Relaxed point defects in Li6HgSi3Te2S8 (C2)

Each is one defect in a periodic cell, named by the atoms that it adds and removes. Nearby atoms may have rearranged, and its site needn't be the most stable one. Unless it was free, the lattice is the bulk crystal's, which may come from another functional.

One S vacancy (Hg3Li18S23Si9Te6, charge +2), loosely relaxed in r2SCAN:
59
Lattice="6.1062 -8.6246 0.007 6.1062 8.6246 0.007 -0.0931 0 12.4026" pbc="T T T"
Si 6.11 -3.104 0.026
S 4.416 -4.21 0.549
S 10.476 -1.274 0.524
S 4.4 1.616 0.548
Li 2.758 -2.582 1.182
Li 8.781 0.34 1.239
Li 2.773 3.255 1.22
Te 6.689 -7.226 1.825
Te 6.688 -1.485 1.933
Te 6.71 4.294 1.908
Li 4.694 0.364 2.506
Li 4.54 5.98 2.483
Li 4.588 -5.468 2.556
S 8.993 -4.184 3.317
S 2.95 -1.18 3.333
Si 1.036 -0.522 3.279
S 9.035 1.613 3.279
Si 7.359 2.723 3.827
Si 7.349 -3.015 3.869
S 5.602 -4.169 4.316
S 5.637 1.591 4.339
S 5.615 7.277 4.326
Li 9.684 -0.017 4.872
Li 3.623 -2.889 4.982
Li 3.992 3.172 4.951
S 7.98 -1.683 5.408
S 8.016 4.054 5.396
Hg 6.134 -0.131 6.266
Hg 5.585 -5.516 6.45
Hg 6.219 5.447 6.451
S 10.261 1.176 6.932
S 4.196 -1.659 7.015
S 4.151 4.106 7.093
Li 8.515 -2.841 7.455
Li 8.465 2.841 7.481
Li 2.534 -0.136 7.738
S 6.539 7.403 8.036
S 6.496 1.611 8.133
S 6.53 -4.027 8.217
Si 10.883 -0.118 8.545
Si 4.767 2.738 8.627
Si 4.756 -2.925 8.654
S 3.086 -4.106 9.083
S 9.205 -1.225 9.072
S 3.053 1.652 9.128
Li 7.467 6.029 9.849
Li 7.5 -5.439 9.917
Li 7.501 0.295 9.886
Te 5.399 -7.188 10.449
Te 5.417 4.308 10.535
Te 5.398 -1.404 10.593
Li 9.398 -2.52 11.123
Li 9.388 3.244 11.142
Li 3.283 0.384 11.182
S 1.611 -1.281 11.831
S 7.745 -4.136 11.879
S 7.748 1.611 11.859
Si 5.97 8.383 12.293
Si 6.033 2.659 12.404

One S vacancy (Hg3Li18S23Si9Te6, charge -2), relaxed in r2SCAN:
59
Lattice="6.1062 -8.6246 0.007 6.1062 8.6246 0.007 -0.0931 0 12.4026" pbc="T T T"
Si 6.054 2.744 0.105
Si 6.034 8.402 0.054
S 4.335 -4.142 0.555
S 10.425 -1.283 0.646
S 4.332 1.7 0.69
Li 2.481 3.262 1.212
Li 2.7 -2.474 1.273
Li 8.67 0.321 1.323
Te 6.618 -7.19 1.897
Te 6.687 -1.572 1.933
Te 6.694 4.381 1.97
Li 4.501 -5.445 2.617
Li 4.741 0.4 2.694
Li 4.605 6.141 2.773
Si 7.539 -3.807 3.169
S 2.974 -1.152 3.287
S 8.937 1.591 3.379
Si 1.316 -0.02 3.872
Si 7.283 2.784 3.917
S 5.623 -4.133 4.269
S 5.722 7.472 4.425
S 9.055 -3.066 4.508
S 5.553 1.791 4.452
Li 3.725 -2.759 4.977
Li 9.518 -0.22 5.022
Li 3.701 3.228 5.054
S 1.915 1.383 5.36
S 8.032 4.152 5.409
Hg 6.921 -0.605 6.013
Hg 5.89 -5.868 6.065
Hg 6.14 5.616 6.317
S 4.109 -1.613 7.042
S 10.221 1.193 7.023
Li 8.37 -2.773 7.115
S 4.193 4.204 7.229
Li 2.477 0.133 7.449
Li 8.395 2.868 7.48
S 6.42 -4.082 8.02
S 6.535 7.468 8.143
S 6.436 1.672 8.18
Si 4.663 -2.973 8.515
Si 10.841 -0.118 8.593
Si 4.794 2.796 8.716
S 3.04 -4.159 9.144
S 9.167 -1.268 9.078
S 3.049 1.72 9.214
Li 7.38 -5.385 9.778
Li 7.424 0.33 9.859
Li 7.477 6.059 9.883
Te 5.326 -1.432 10.505
Te 5.329 -7.203 10.562
Te 5.365 4.39 10.661
Li 9.34 -2.478 11.185
Li 3.291 0.431 11.244
Li 9.337 3.228 11.198
S 7.645 -4.116 11.773
S 1.577 -1.234 11.88
S 7.641 1.63 11.931
Si 5.941 -3.04 12.38

One S vacancy (Hg3Li18S23Si9Te6, charge +1, atomic moments summing to 0.5 μB), loosely relaxed in r2SCAN:
59
Lattice="6.1062 -8.6246 0.007 6.1062 8.6246 0.007 -0.0931 0 12.4026" pbc="T T T"
Si 6.125 -3.091 0.031
Si 6.131 2.666 0.019
S 10.496 -1.28 0.529
S 4.416 -4.169 0.551
S 4.405 1.622 0.563
Li 8.823 0.336 1.239
Li 2.692 3.201 1.218
Li 2.806 -2.49 1.271
Te 6.699 -7.257 1.869
Te 6.711 -1.463 1.931
Te 6.727 4.303 1.919
Li 4.64 -5.491 2.523
Li 4.63 0.32 2.526
Li 4.544 6.003 2.545
Si 0.977 -0.898 2.965
S 8.975 -4.205 3.305
S 9.059 1.616 3.276
S 2.989 -1.2 3.423
Si 7.385 2.727 3.828
Si 7.35 -3.018 3.86
S 5.587 -4.15 4.305
S 5.649 1.594 4.314
S 5.557 7.281 4.368
Li 9.708 -0.019 4.882
Li 3.994 3.167 4.946
Li 3.595 -2.89 4.978
S 7.972 -1.688 5.405
S 8.006 4.036 5.418
Hg 6.104 -0.127 6.23
Hg 6.132 5.565 6.233
Hg 5.557 -5.513 6.422
S 4.186 -1.652 7.029
S 10.245 1.182 6.966
S 4.176 4.118 7.086
Li 8.528 -2.844 7.457
Li 8.449 2.858 7.505
Li 2.496 -0.116 7.712
S 6.492 1.6 8.137
S 6.526 7.391 8.059
S 6.525 -4.025 8.207
Si 10.898 -0.113 8.575
Si 4.78 2.754 8.623
Si 4.761 -2.917 8.659
S 3.092 -4.092 9.11
S 9.202 -1.22 9.078
S 3.065 1.664 9.126
Li 7.481 -5.442 9.912
Li 7.508 0.299 9.896
Li 7.465 6.05 9.864
Te 5.402 -7.18 10.473
Te 5.425 4.305 10.546
Te 5.405 -1.398 10.592
Li 9.424 -2.502 11.131
Li 3.282 0.399 11.189
Li 9.41 3.247 11.16
S 1.637 -1.263 11.832
S 7.758 -4.117 11.862
S 7.754 1.614 11.872
Si 6.005 8.418 12.358

One S vacancy (Hg3Li18S23Si9Te6, charge -1, atomic moments summing to 0.5 μB), relaxed in r2SCAN:
59
Lattice="6.1062 -8.6246 0.007 6.1062 8.6246 0.007 -0.0931 0 12.4026" pbc="T T T"
Si 6.055 -3.002 0.006
Si 6.074 2.73 0.048
Si 6.082 8.494 0.05
S 4.348 -4.083 0.586
S 10.466 -1.175 0.629
S 4.378 1.643 0.625
Li 2.665 -2.455 1.264
Li 8.743 0.42 1.296
Li 2.78 3.321 1.376
Te 6.653 -1.444 1.946
Te 6.695 4.356 1.93
Te 6.674 -7.125 1.951
Li 4.531 -5.386 2.628
Li 4.623 6.123 2.585
Li 4.609 0.405 2.69
Si 7.068 -3.705 3.069
S 2.862 -1.185 3.313
S 8.981 1.671 3.344
S 9.076 -4.026 3.516
Si 1.189 -0.071 3.885
Si 7.271 2.775 3.898
S 5.536 -4.138 4.45
S 5.551 7.442 4.389
S 5.644 1.622 4.451
Li 3.573 -2.744 5.026
Li 9.705 0.16 5.075
Li 3.686 2.86 5.078
S 1.842 1.241 5.444
S 7.941 4.167 5.407
Hg 7.14 -0.831 5.873
Hg 6.108 -5.885 6.35
Hg 6.032 5.623 6.283
S 4.244 -1.598 7.025
S 10.223 1.299 7.129
S 4.073 4.203 7.105
Li 8.412 -2.754 7.533
Li 2.497 0.016 7.504
Li 8.332 2.937 7.502
S 6.373 1.687 8.072
S 6.481 7.445 8.137
S 6.464 -4.089 8.157
Si 4.68 -2.948 8.543
Si 10.85 -0.065 8.648
Si 4.739 2.811 8.627
S 3.027 -4.095 9.147
S 9.165 -1.172 9.2
S 3.015 1.729 9.167
Li 7.389 0.422 9.803
Li 7.462 -5.359 9.943
Li 7.44 6.09 9.904
Te 5.374 -1.414 10.508
Te 5.382 -7.118 10.576
Te 5.341 4.38 10.6
Li 9.381 -2.439 11.244
Li 3.315 0.431 11.182
Li 9.362 3.286 11.201
S 7.714 -4.067 11.941
S 1.599 -1.181 11.882
S 7.679 1.648 11.875

One Te vacancy (Hg3Li18S24Si9Te5, charge +2), loosely relaxed in r2SCAN:
59
Lattice="6.1062 -8.6246 0.007 6.1062 8.6246 0.007 -0.0931 0 12.4026" pbc="T T T"
Si 6.083 -3.105 0.012
S 4.37 -4.187 0.537
S 10.503 -1.163 0.608
S 4.344 1.595 0.576
Li 2.863 3.39 1.238
Li 2.661 -2.618 1.256
Li 8.685 0.424 1.261
Te 6.7 -1.475 1.896
Te 6.705 4.274 1.877
Li 4.583 -5.36 2.556
Li 4.716 0.357 2.575
Li 4.719 6.01 2.577
S 9.096 -4.107 3.328
S 2.948 -1.199 3.269
S 9.091 1.642 3.288
Si 7.394 -3.004 3.838
Si 7.393 2.749 3.826
S 5.682 -4.188 4.289
Si 1.392 -0.368 4.279
S 5.684 1.62 4.343
S 5.661 7.385 4.353
Li 3.749 -2.882 4.949
Li 9.697 -0.007 4.925
Li 3.727 2.897 4.951
S 7.97 -1.661 5.393
S 1.841 1.285 5.403
S 8.029 4.127 5.351
Hg 5.891 -5.811 6.28
Hg 6.082 -0.147 6.252
Hg 6.132 5.431 6.391
S 4.148 -1.663 7.016
S 10.196 1.182 6.955
S 4.113 4.082 7.032
Li 8.458 -2.87 7.438
Li 8.464 2.89 7.426
Li 2.423 0.02 7.486
S 6.484 -4.128 8.124
S 6.489 1.645 8.097
S 6.497 7.374 8.06
Si 10.823 -0.159 8.484
Si 4.739 -3.001 8.585
Si 4.746 2.746 8.581
S 3.058 -4.137 9.089
S 9.179 -1.27 9.103
S 3.06 1.636 9.11
Li 7.465 0.295 9.828
Li 7.5 6.037 9.836
Li 7.535 -5.413 9.861
Te 5.363 -7.173 10.403
Te 5.403 -1.459 10.525
Te 5.385 4.304 10.537
Li 3.38 0.408 11.111
Li 9.328 -2.542 11.171
Li 9.304 3.251 11.164
S 7.676 1.581 11.83
S 7.699 -4.19 11.888
S 1.623 -1.172 11.881
Si 5.847 8.193 11.919
Si 5.975 2.641 12.407

One Te vacancy (Hg3Li18S24Si9Te5, charge -2), loosely relaxed in r2SCAN:
59
Lattice="6.1062 -8.6246 0.007 6.1062 8.6246 0.007 -0.0931 0 12.4026" pbc="T T T"
Si 6.098 2.693 0.036
Si 6.196 -8.452 0.317
S 4.448 -4.227 0.589
S 10.575 -1.16 0.644
S 4.386 1.619 0.602
Li 8.826 0.313 1.224
Li 2.615 3.172 1.216
Li 2.771 -2.42 1.271
Te 6.722 -1.485 1.871
Te 6.746 4.317 1.905
Li 5.003 -5.784 2.426
Li 4.662 0.267 2.558
Li 4.62 6.109 2.554
S 9.119 1.597 3.243
S 9.019 -4.197 3.267
S 2.925 -1.134 3.313
Si 1.157 0.112 3.618
Si 7.332 -3.077 3.808
Si 7.461 2.745 3.819
S 5.611 -4.223 4.25
S 5.706 1.61 4.278
S 5.652 7.383 4.283
Li 3.597 -2.851 4.863
Li 9.765 -0.062 4.903
Li 3.632 2.827 4.975
S 7.942 -1.727 5.358
S 8 4.059 5.387
S 1.924 1.197 5.464
Hg 5.865 5.622 6.044
Hg 6.148 -5.997 6.226
Hg 6.029 -0.148 6.172
S 10.197 1.186 6.941
S 4.129 -1.672 7.004
S 4.087 4.008 7.07
Li 8.462 -2.89 7.468
Li 2.305 -0.025 7.482
Li 8.488 2.879 7.456
S 6.44 -4.136 8.075
S 6.468 1.598 8.114
S 6.423 7.34 8.084
Si 4.714 -3.009 8.566
Si 10.835 -0.096 8.556
Si 4.722 2.704 8.627
S 2.996 -4.06 9.123
S 9.14 -1.248 9.09
S 3.072 1.563 9.205
Li 7.396 -5.509 9.842
Li 7.475 0.288 9.872
Li 7.434 6.221 9.976
Te 5.356 -7.197 10.444
Te 5.395 -1.481 10.533
Te 5.402 4.299 10.537
Li 9.459 3.197 11.124
Li 9.506 -2.37 11.24
Li 3.298 0.303 11.255
S 7.772 -4.141 11.816
S 7.7 1.609 11.866
S 1.595 -1.157 11.977
Si 6.031 -3.138 12.397

One Te vacancy (Hg3Li18S24Si9Te5, charge +1, atomic moments summing to 0.5 μB), loosely relaxed in r2SCAN:
59
Lattice="6.1062 -8.6246 0.007 6.1062 8.6246 0.007 -0.0931 0 12.4026" pbc="T T T"
S 4.377 -4.197 0.523
S 4.362 1.623 0.568
S 10.457 -1.193 0.695
Li 2.676 -2.6 1.241
Li 8.736 0.403 1.234
Li 2.895 3.446 1.185
Te 6.685 -1.479 1.889
Te 6.722 4.284 1.891
Li 4.621 -5.397 2.524
Li 4.711 0.366 2.556
Li 4.718 6.027 2.564
S 9.087 -4.114 3.318
S 2.975 -1.2 3.3
S 9.089 1.647 3.281
Si 7.386 -3.007 3.823
Si 7.396 2.755 3.827
S 5.673 -4.192 4.277
Si 1.406 -0.364 4.286
S 5.685 1.618 4.334
S 5.687 7.373 4.361
Li 9.714 -0.021 4.896
Li 3.728 2.898 4.947
Li 3.738 -2.895 4.957
S 7.968 -1.666 5.379
S 1.832 1.304 5.401
S 8.015 4.122 5.369
Hg 5.838 -5.813 6.297
Hg 6.098 -0.133 6.255
Hg 6.164 5.467 6.478
S 10.17 1.166 6.926
S 4.149 -1.641 7.004
S 4.128 4.073 7.03
Li 8.472 -2.873 7.437
Li 8.474 2.882 7.439
Li 2.418 0.042 7.486
S 6.471 -4.108 8.107
S 6.487 1.641 8.113
S 6.506 7.408 8.071
Si 10.821 -0.108 8.528
Si 4.729 -2.978 8.581
Si 4.742 2.75 8.599
S 3.033 -4.094 9.076
S 9.169 -1.266 9.079
S 3.057 1.641 9.128
Li 7.474 0.284 9.843
Li 7.45 -5.46 9.852
Li 7.541 6.139 9.949
Te 5.367 -7.227 10.456
Te 5.388 -1.446 10.526
Te 5.393 4.318 10.524
Li 9.368 3.222 11.112
Li 9.352 -2.456 11.239
Li 3.296 0.399 11.157
Si 5.737 7.803 11.667
S 7.698 -4.168 11.84
S 7.692 1.604 11.827
S 1.663 -1.16 11.987
Si 5.988 -3.106 12.395
Si 5.992 2.668 12.395

One Te vacancy (Hg3Li18S24Si9Te5, charge -1, atomic moments summing to 0.6 μB), loosely relaxed in r2SCAN:
59
Lattice="6.1062 -8.6246 0.007 6.1062 8.6246 0.007 -0.0931 0 12.4026" pbc="T T T"
Si 6.1 2.659 0.007
Si 0.12 -0.059 0.409
S 4.458 -4.236 0.551
S 4.373 1.599 0.558
S 10.552 -1.232 0.697
Li 2.791 -2.546 1.249
Li 2.776 3.314 1.188
Li 8.821 0.323 1.26
Te 6.709 -1.474 1.868
Te 6.726 4.292 1.887
Li 4.782 -5.554 2.526
Li 4.626 0.274 2.541
Li 4.593 6.022 2.595
S 2.901 -1.216 3.239
S 8.993 -4.175 3.292
S 9.095 1.608 3.296
Si 1.113 -0.068 3.493
Si 7.323 -3.029 3.827
Si 7.41 2.744 3.829
S 5.588 -4.146 4.295
S 5.665 1.604 4.286
S 5.593 7.345 4.28
Li 3.584 -2.84 4.9
Li 9.754 -0.025 4.988
Li 3.616 2.835 4.956
S 1.81 1.209 5.213
S 7.95 -1.69 5.379
S 7.97 4.079 5.391
Hg 6.118 -5.975 6.197
Hg 6.041 -0.142 6.197
Hg 6.007 5.678 6.164
S 4.125 -1.658 7.002
S 4.139 4.065 7.021
S 10.241 1.211 7.055
Li 2.313 0.042 7.325
Li 8.475 -2.879 7.476
Li 8.483 2.887 7.464
S 6.45 -4.143 8.067
S 6.481 1.608 8.105
S 6.49 7.389 8.121
Si 4.725 -3.007 8.558
Si 4.737 2.734 8.579
Si 10.875 -0.09 8.652
S 3.019 -4.08 9.116
S 9.188 -1.255 9.139
S 3.056 1.601 9.091
Li 7.407 -5.496 9.841
Li 7.482 0.283 9.867
Li 7.475 6.168 9.964
Te 5.391 -1.464 10.516
Te 5.41 4.3 10.521
Te 5.427 -7.228 10.601
Li 9.466 3.176 11.115
Li 9.493 -2.422 11.244
Li 3.264 0.34 11.167
S 7.772 -4.129 11.808
S 7.721 1.593 11.866
S 1.642 -1.222 11.998
Si 6.034 -3.115 12.381

One Li vacancy (Hg3Li17S24Si9Te6, charge -1), loosely relaxed in r2SCAN:
59
Lattice="6.1062 -8.6246 0.007 6.1062 8.6246 0.007 -0.0931 0 12.4026" pbc="T T T"
Si 6.103 -3.118 0.014
Si 6.091 2.665 0.029
Si 6.12 8.422 0.051
S 4.461 -4.203 0.607
S 10.498 -1.282 0.551
S 4.365 1.612 0.569
Li 2.765 -2.589 1.257
Li 8.871 0.418 1.293
Li 2.608 3.198 1.283
Te 6.559 -7.169 1.944
Te 6.749 -1.441 1.878
Te 6.708 4.291 1.913
Li 4.661 0.283 2.548
Li 4.643 6.057 2.544
S 9.072 -4.111 3.318
S 2.934 -1.239 3.281
S 9.053 1.636 3.351
Si 7.363 -3.007 3.829
Si 1.249 -0.107 3.796
Si 7.38 2.716 3.852
S 5.638 -4.157 4.183
S 5.598 1.632 4.325
S 5.627 7.366 4.319
Li 3.657 -2.927 4.891
Li 9.734 0.018 4.969
Li 3.612 2.885 4.971
S 7.965 -1.668 5.4
S 1.855 1.207 5.38
S 7.958 4.086 5.409
Hg 6.01 -5.824 6.052
Hg 6.036 -0.147 6.159
Hg 6.066 5.62 6.182
S 4.142 -1.687 6.994
S 10.285 1.233 7.033
S 4.147 4.1 7.036
Li 2.379 0.001 7.429
Li 8.465 -2.863 7.464
Li 8.493 2.885 7.465
S 6.477 -4.143 8.078
S 6.487 1.615 8.087
S 6.498 7.366 8.111
Si 4.76 -3.002 8.571
Si 10.882 -0.108 8.589
Si 4.76 2.747 8.577
S 3.072 -4.11 9.127
S 9.183 -1.221 9.105
S 3.075 1.624 9.105
Li 7.473 -5.443 9.857
Li 7.47 0.311 9.865
Li 7.483 6.069 9.897
Te 5.419 -7.201 10.539
Te 5.416 -1.461 10.515
Te 5.405 4.296 10.525
Li 9.416 -2.504 11.153
Li 3.32 0.348 11.164
Li 9.435 3.258 11.217
S 7.757 -4.133 11.839
S 1.642 -1.263 11.893
S 7.713 1.608 11.866

One Hg vacancy (Hg2Li18S24Si9Te6, charge -1, atomic moments summing to 0.6 μB), relaxed in r2SCAN:
59
Lattice="6.1062 -8.6246 0.007 6.1062 8.6246 0.007 -0.0931 0 12.4026" pbc="T T T"
S 4.416 -4.179 0.598
S 10.496 -1.284 0.564
S 4.403 1.59 0.564
Li 2.713 -2.545 1.212
Li 8.855 0.398 1.238
Li 2.676 3.235 1.241
Te 6.731 -7.248 1.9
Te 6.741 -1.458 1.871
Te 6.723 4.286 1.881
Li 4.669 6.058 2.542
Li 4.653 0.283 2.573
Li 4.737 -5.401 2.694
S 9.085 -4.089 3.279
S 2.982 -1.333 3.25
S 9.072 1.645 3.291
Si 7.384 2.744 3.845
Si 7.402 -2.979 3.864
Si 1.336 -0.17 3.861
S 5.639 1.631 4.316
S 5.686 7.31 4.286
S 5.742 -4.082 4.44
Li 3.546 2.843 4.945
Li 3.721 -2.87 4.997
Li 9.902 0.091 5.009
S 1.81 1.206 5.33
S 8.043 -1.567 5.35
S 7.986 4.084 5.394
Hg 6.065 -0.168 6.206
Hg 6.06 5.597 6.211
S 4.072 -1.56 7.047
S 4.126 4.079 7.01
S 10.313 1.214 7.079
Li 8.402 -2.862 7.402
Li 2.21 0.086 7.401
Li 8.568 2.841 7.453
S 6.379 -4.058 7.994
S 6.479 1.633 8.091
S 6.427 7.313 8.125
Si 4.699 -2.968 8.538
Si 10.773 -0.165 8.548
Si 4.734 2.746 8.561
S 3.019 -4.081 9.115
S 9.13 -1.333 9.147
S 3.049 1.638 9.114
Li 7.369 -5.426 9.712
Li 7.48 0.292 9.833
Li 7.435 6.055 9.869
Te 5.379 -7.251 10.508
Te 5.386 -1.458 10.533
Te 5.391 4.283 10.529
Li 9.445 3.245 11.148
Li 9.407 -2.547 11.187
Li 3.256 0.399 11.163
S 7.704 -4.181 11.794
S 1.622 -1.277 11.841
S 7.742 1.609 11.832
Si 6.018 -3.11 12.407
Si 6.023 2.656 12.401
Si 6.011 8.417 12.406

One Si vacancy (Hg3Li18S24Si8Te6, charge -4), loosely relaxed in r2SCAN:
59
Lattice="6.1062 -8.6246 0.007 6.1062 8.6246 0.007 -0.0931 0 12.4026" pbc="T T T"
Si 6.171 8.531 0.028
Si 6.201 -3.052 0.09
S 4.448 -4.172 0.489
S 10.55 -1.156 0.562
S 4.462 1.672 0.652
Li 2.891 -2.467 1.204
Li 8.62 0.202 1.278
Li 2.971 3.513 1.498
Te 6.935 4.285 1.795
Te 6.847 -7.087 1.874
Te 6.826 -1.722 2.036
Li 4.907 0.148 2.529
Li 4.84 6.174 2.472
Li 4.62 -5.436 2.558
S 2.992 -1.215 3.262
S 9.085 1.528 3.254
S 3.479 4.67 3.583
Si 1.344 -0.044 3.848
Si 7.408 2.639 3.778
S 5.575 -4.187 4.231
S 5.682 7.532 4.247
S 5.708 1.548 4.303
Li 3.591 2.757 4.949
Li 3.766 -2.875 4.951
Hg 5.473 4.925 5.03
Li 9.698 -0.056 5.077
S 7.845 4.09 5.306
S 8.073 -1.673 5.408
S 1.808 1.26 5.419
Hg 5.387 -5.812 5.891
Hg 6.551 -0.23 6.46
S 4.123 -1.591 7.071
S 3.968 4.006 7.144
S 10.077 1.224 7.182
Li 8.354 -2.812 7.421
Li 2.249 -0.007 7.448
Li 8.322 2.997 7.487
S 6.35 7.347 8.008
S 6.358 -4.126 8.119
S 6.402 1.668 8.184
Si 4.692 -2.951 8.584
Si 10.842 -0.159 8.644
Si 4.611 2.719 8.641
S 2.978 -4.057 9.157
S 9.158 -1.256 9.26
S 3.004 1.542 9.272
Li 7.449 -5.379 9.834
Li 7.379 6.154 9.776
Li 7.406 0.263 9.865
Te 5.402 -7.15 10.53
Te 5.385 4.297 10.544
Te 5.393 -1.461 10.569
Li 9.421 3.252 11.147
Li 9.431 -2.511 11.27
Li 3.389 0.346 11.304
S 1.626 -1.247 11.833
S 7.76 1.583 11.814
S 7.802 -4.174 11.873
Si 6.075 2.676 12.396

One Si vacancy (Hg3Li18S24Si8Te6, charge -3, atomic moments summing to 0.6 μB), loosely relaxed in r2SCAN:
59
Lattice="6.1062 -8.6246 0.007 6.1062 8.6246 0.007 -0.0931 0 12.4026" pbc="T T T"
Si 6.166 2.626 0.014
Si 6.149 -3.142 0.118
S 4.371 -4.224 0.439
S 10.514 -1.177 0.544
S 4.467 1.606 0.672
Li 2.846 -2.488 1.24
Li 8.636 0.162 1.374
Li 3.022 3.461 1.502
Te 6.814 -7.075 1.839
Te 6.909 4.254 1.811
Te 6.71 -1.99 2.287
Li 4.549 -5.533 2.432
Li 4.816 6.155 2.465
Li 4.878 0.127 2.583
S 2.931 -1.17 3.296
S 9.07 1.512 3.305
S 3.465 4.64 3.59
Si 1.262 -0.006 3.817
Si 7.396 2.649 3.801
S 5.288 -4.029 4.038
S 5.624 7.556 4.234
S 5.706 1.536 4.325
Li 3.567 -2.755 5.042
Li 3.646 2.741 4.954
Li 9.683 -0.036 5.133
Hg 5.45 4.952 5.06
S 7.824 4.104 5.324
S 8.03 -1.681 5.378
S 1.786 1.317 5.402
Hg 5.887 -5.587 5.843
Hg 6.593 -0.175 6.471
S 4.164 -1.554 7.118
S 10.257 1.358 7.073
S 3.972 3.99 7.15
Li 8.42 -2.769 7.412
Li 2.257 0.017 7.471
Li 8.409 2.965 7.456
S 6.378 7.363 7.971
S 6.408 -4.109 8.098
S 6.453 1.678 8.2
Si 10.883 -0.081 8.539
Si 4.703 -2.956 8.596
Si 4.642 2.709 8.647
S 2.999 -4.068 9.143
S 9.191 -1.176 9.166
S 3.034 1.531 9.277
Li 7.387 6.163 9.757
Li 7.487 -5.392 9.854
Li 7.427 0.259 9.877
Te 5.416 -7.143 10.504
Te 5.425 -1.487 10.618
Te 5.402 4.266 10.562
Li 9.383 3.167 11.098
Li 9.437 -2.483 11.175
Li 3.373 0.313 11.305
S 1.595 -1.265 11.848
S 7.814 -4.156 11.907
S 7.752 1.497 11.884
Si 6.038 8.518 12.4

One interstitial S atom (Hg3Li18S25Si9Te6, charge -2), loosely relaxed in r2SCAN:
61
Lattice="6.1062 -8.6246 0.007 6.1062 8.6246 0.007 -0.0931 0 12.4026" pbc="T T T"
S 4.551 -4.153 0.55
S 10.702 -1.125 0.587
S 4.501 1.693 0.617
S 1.197 1.255 0.68
Li 2.75 -2.55 0.983
Li 8.993 0.495 1.114
Li 2.647 3.277 1.331
Te 6.861 -1.257 1.726
Te 6.782 4.36 1.822
Li 4.785 6.158 2.535
Li 4.704 0.295 2.556
Li 4.468 -5.107 2.722
S 2.894 -1.25 2.972
S 9.026 1.684 3.212
Te 6.664 -6.658 3.333
S 9.085 -3.876 3.328
Si 7.377 -2.717 3.773
Si 7.347 2.78 3.791
Si 1.483 -0.22 4.129
S 5.565 -3.592 4.247
S 5.591 1.719 4.301
S 5.768 7.277 4.405
Li 9.892 0.059 4.833
Li 3.544 -2.559 4.907
Li 3.316 2.765 4.893
S 8 4.102 5.345
S 7.996 -1.422 5.358
S 2.542 0.569 5.75
Hg 6.202 -6.023 5.986
Hg 5.896 5.398 6.131
Hg 5.924 -0.138 6.194
S 10.154 1.104 6.951
S 4.011 3.951 7.018
S 4.163 -1.771 7.157
Li 8.388 -2.882 7.336
Li 8.479 2.792 7.371
Li 2.331 -0.257 7.89
S 6.541 -4.29 8.04
S 6.324 7.185 8.017
S 6.427 1.614 8.082
Si 10.712 -0.254 8.457
Si 4.835 -3.177 8.592
Si 4.674 2.684 8.618
S 3.147 -4.318 9.091
S 9.058 -1.377 9.1
S 3.057 1.563 9.295
Li 7.448 5.788 9.581
Li 7.429 0.252 9.808
Li 7.458 -5.485 9.939
Te 5.366 -7.334 10.27
Te 5.376 -1.505 10.485
Te 5.378 4.311 10.473
Li 9.512 -2.39 11.239
Li 9.588 3.186 11.171
S 1.629 -1.569 11.488
Li 3.045 0.447 11.491
S 7.797 1.658 11.744
S 7.863 -4.043 11.843
Si 0.104 -0.254 12.096
Si 6.128 -3.02 12.379
Si 6.092 2.709 12.36

One interstitial Te atom (Hg3Li18S24Si9Te7, charge -2), loosely relaxed in r2SCAN:
61
Lattice="6.1062 -8.6246 0.007 6.1062 8.6246 0.007 -0.0931 0 12.4026" pbc="T T T"
Si 0.041 -0.048 0.137
S 4.405 1.569 0.533
S 4.413 -4.099 0.631
S 10.576 -1.179 0.696
Te 6.847 4.499 0.814
Li 8.676 0.252 0.911
Li 2.827 3.322 1.14
Li 2.877 -2.289 1.351
Te 6.688 -1.432 1.85
Te 6.802 -6.957 1.904
Li 4.608 -5.43 2.641
Li 4.708 0.373 2.562
S 8.858 1.657 2.747
Li 4.526 6.421 2.855
S 9.036 -4.038 3.203
S 2.946 -1.005 3.428
Te 6.695 4.877 3.718
Si 7.349 -2.975 3.825
Si 1.239 0.153 3.889
Si 7.55 2.575 4.085
S 5.625 -4.061 4.371
S 5.719 1.492 4.386
S 11.649 -0.702 4.462
Li 3.78 2.965 4.82
Li 9.675 0.642 4.917
Li 3.292 -3.115 4.973
S 8.009 -1.609 5.341
S 1.924 1.453 5.438
S 8.859 3.082 5.632
Hg 5.882 -0.41 6.13
Hg 5.983 -5.95 6.346
Hg 6.442 5.532 6.419
S 3.97 4.022 6.918
S 3.954 -1.819 7.02
S 10.288 1.071 7.348
Li 8.461 -2.888 7.426
Li 2.208 -0.07 7.358
Li 8.354 2.628 7.852
S 6.229 1.43 7.978
S 6.376 -4.107 8.137
Si 4.487 2.607 8.368
S 6.553 7.274 8.413
Si 4.594 -3.069 8.635
Si 10.903 -0.273 8.836
S 2.841 1.488 9.037
S 2.947 -4.179 9.281
S 9.21 -1.435 9.271
Li 7.351 0.04 9.578
Li 7.377 -5.491 9.845
Te 5.211 4.082 10.244
Li 7.377 5.937 10.246
Te 5.295 -1.477 10.505
Te 5.301 -7.167 10.668
Li 3.298 0.447 11.113
Li 9.571 -2.576 11.336
Li 9.187 3.235 11.416
S 7.622 1.356 11.483
S 7.733 -4.105 11.788
S 1.692 -1.041 11.966
Si 5.976 2.504 12.075
Si 6.016 -3.076 12.4
